Relaxed surfaces of Cd7PdF6Cl12 (P312)

Miller indices refer to the conventional cell with roughly a = 6.6 Å, c = 14.5 Å. A slab's termination, or an adsorbate's site, needn't be the most stable one. Unless it was free, the lattice is the bulk crystal's, which may come from another functional.

A (0001) slab (14 Cd, 24 Cl, 12 F and 2 Pd atoms), relaxed in r2SCAN+rVV10 with the first 29 atoms held:
52
Lattice="6.5549 0 0 -3.2775 5.6767 0 0 0 40.4151" pbc="T T F"
Cl 3.277 1.892 12.718
Cl 0 3.784 12.716
Cl 0 0 12.783
Cd 4.363 0.002 14.146
Cd 1.098 1.897 14.146
Cd 4.371 3.778 14.146
F -1.095 1.901 14.998
F 2.179 3.778 14.998
F -1.084 5.675 14.998
F 1.095 1.901 16.475
F -2.179 3.778 16.475
F 1.084 5.675 16.475
Cd 2.191 0.002 17.327
Cd 5.457 1.897 17.327
Cd 2.184 3.778 17.327
Cl 0 0 18.689
Cl 3.277 1.892 18.754
Cl 0 3.784 18.756
Cl -0.925 1.669 21.659
Cl 2.294 4.041 21.659
Cl -1.369 5.643 21.659
Pd 0 0 22.971
Cd 0 3.784 22.971
Cl 0.925 1.669 24.283
Cl -2.294 4.041 24.283
Cl 1.369 5.643 24.283
Cl 3.277 1.892 27.187
Cl 0 3.784 27.185
Cl 0 0 27.252
Cl -0.908 1.686 7.113
Cl 2.271 4.048 7.113
Cl -1.363 5.62 7.113
Pd 0 0 8.447
Cd 0 3.784 8.475
Cl 0.941 1.675 9.781
Cl -2.298 4.025 9.781
Cl 1.357 5.654 9.781
Cd 4.365 0.003 28.632
Cd 1.097 1.895 28.632
Cd 4.37 3.779 28.632
F -1.097 1.908 29.477
F 2.174 3.773 29.477
F -1.077 5.673 29.477
F 4.378 0.002 30.953
F 1.09 1.884 30.953
F 4.364 3.79 30.953
Cd 2.186 0 31.799
Cd -1.092 1.893 31.799
Cd 2.184 3.784 31.799
Cl 0 0 33.23
Cl 3.277 1.892 33.225
Cl 0 3.784 33.224
